Relaxed surfaces of Fr2GeO3 (Cmce)

Miller indices refer to the conventional cell with roughly a = 5.9 Å, b = 13.2 Å, c = 14.3 Å. A slab's termination, or an adsorbate's site, needn't be the most stable one. Unless it was free, the lattice is the bulk crystal's, which may come from another functional.

A (010) slab (16 Fr, 8 Ge and 24 O atoms), relaxed in PBEsol:
48
Lattice="5.7929 0 0 0 14.3119 0 0 0 28.7329" pbc="T T F"
Fr 2.896 8.966 8.591
Fr 0 12.502 8.591
O 0 9.611 9.214
O 2.896 11.857 9.214
Fr 2.896 0.984 9.503
Fr 0 6.172 9.503
O 0 1.13 10.253
O 2.896 6.026 10.253
O 1.448 3.578 10.69
O 4.345 3.578 10.69
Ge 0 9.762 10.946
Ge 2.896 11.706 10.946
Ge 0 2.576 11.211
Ge 2.896 4.58 11.211
O 1.448 10.734 11.527
O 4.345 10.734 11.527
O 0 8.291 11.86
O 2.896 13.177 11.86
Fr 2.896 7.99 12.569
Fr 0 13.478 12.569
O 0 2.322 12.935
O 2.896 4.834 12.935
Fr 2.896 2.042 13.804
Fr 0 5.114 13.804
Fr 0 9.198 14.929
Fr 2.896 12.27 14.929
O 2.896 9.478 15.798
O 0 11.99 15.798
Fr 0 0.834 16.163
Fr 2.896 6.322 16.163
O 2.896 1.135 16.873
O 0 6.021 16.873
O 1.448 3.578 17.206
O 4.345 3.578 17.206
Ge 2.896 9.732 17.522
Ge 0 11.736 17.522
Ge 2.896 2.606 17.787
Ge 0 4.55 17.787
O 1.448 10.734 18.043
O 4.345 10.734 18.043
O 2.896 8.286 18.48
O 0 13.182 18.48
Fr 0 8.14 19.23
Fr 2.896 13.328 19.23
O 2.896 2.455 19.519
O 0 4.701 19.519
Fr 0 1.81 20.142
Fr 2.896 5.346 20.142

A (041) slab (32 Fr, 16 Ge and 48 O atoms), relaxed in PBEsol with the first 60 atoms held:
96
Lattice="5.7929 0 0 2.8964 29.3745 0 0 0 33.9445" pbc="T T F"
O 2.896 17.106 12.625
Ge 5.793 20.631 12.82
O 2.896 24.48 12.758
O 2.896 11.072 13.078
Ge 2.896 18.721 13.26
Fr 5.793 24.284 13.383
Fr 2.896 8.055 14.132
Ge 5.793 13.618 14.255
O 5.793 21.267 14.436
Ge 2.896 11.709 14.695
O 5.793 7.859 14.757
Fr 5.793 29.012 14.78
O 5.793 15.233 14.889
O 1.448 12.788 15.015
O 4.345 12.788 15.015
O 2.896 18.857 14.992
Fr 2.896 21.777 15.253
Fr 5.793 2.71 15.364
Fr 2.896 15.683 15.365
Fr 2.896 25.99 15.477
O 1.448 5.605 15.714
O 4.345 5.605 15.714
O 2.896 28.911 15.738
O 2.896 3.16 15.84
Fr 5.793 18.755 15.95
Ge 5.793 6.684 16.035
O 2.896 10.534 15.973
O 5.793 26.501 16.293
Ge 2.896 4.775 16.475
Fr 5.793 10.338 16.598
Fr 5.793 23.484 17.347
Ge 2.896 29.046 17.47
O 5.793 7.321 17.651
Ge 5.793 27.137 17.91
Fr 5.793 15.066 17.995
O 2.896 23.287 17.972
O 5.793 1.287 18.104
O 2.896 4.911 18.207
O 4.345 28.216 18.23
O 7.241 28.216 18.23
Fr 2.896 7.831 18.468
Fr 2.896 1.737 18.58
Fr 2.896 18.138 18.579
Fr 2.896 12.044 18.692
O 4.345 21.034 18.929
O 7.241 21.034 18.929
O 2.896 14.964 18.953
O 5.793 18.588 19.055
Fr 5.793 4.809 19.165
Ge 2.896 22.113 19.25
O 5.793 25.962 19.188
O 5.793 12.555 19.508
Ge 5.793 20.204 19.69
Fr 2.896 25.766 19.813
Fr 5.793 9.538 20.562
Ge 2.896 15.1 20.685
O 2.896 22.749 20.866
Ge 5.793 13.191 21.125
O 2.896 9.341 21.187
O 2.896 16.715 21.319
Fr 2.896 27.403 8.379
O 5.793 27.077 9.203
Fr 5.793 24.146 9.343
O 2.896 24.924 9.826
Fr 2.896 21.765 10.812
Ge 5.793 27.473 10.893
Ge 2.896 25.589 11.438
O 5.793 29.094 11.473
O 5.793 21.836 11.564
O 4.324 26.701 11.704
O 7.261 26.701 11.704
Fr 2.896 13.787 11.754
Fr 5.793 16.764 11.978
Fr 5.793 0.066 12.208
Fr 5.793 10.364 12.547
O 5.793 13.405 12.53
O 4.346 19.556 12.511
O 7.24 19.556 12.511
O 1.447 14.266 21.433
O 4.346 14.266 21.433
O 5.793 20.417 21.415
Fr 5.793 23.458 21.398
Fr 2.896 4.381 21.736
Fr 5.793 17.057 21.967
O 1.469 7.12 22.24
O 4.324 7.12 22.24
Fr 2.896 20.034 22.19
O 5.793 11.985 22.381
O 5.793 4.727 22.472
Ge 2.896 8.232 22.507
Ge 5.793 6.348 23.051
Fr 2.896 12.056 23.133
O 2.896 8.897 24.119
Fr 5.793 9.676 24.602
O 5.793 6.744 24.741
Fr 2.896 6.419 25.565
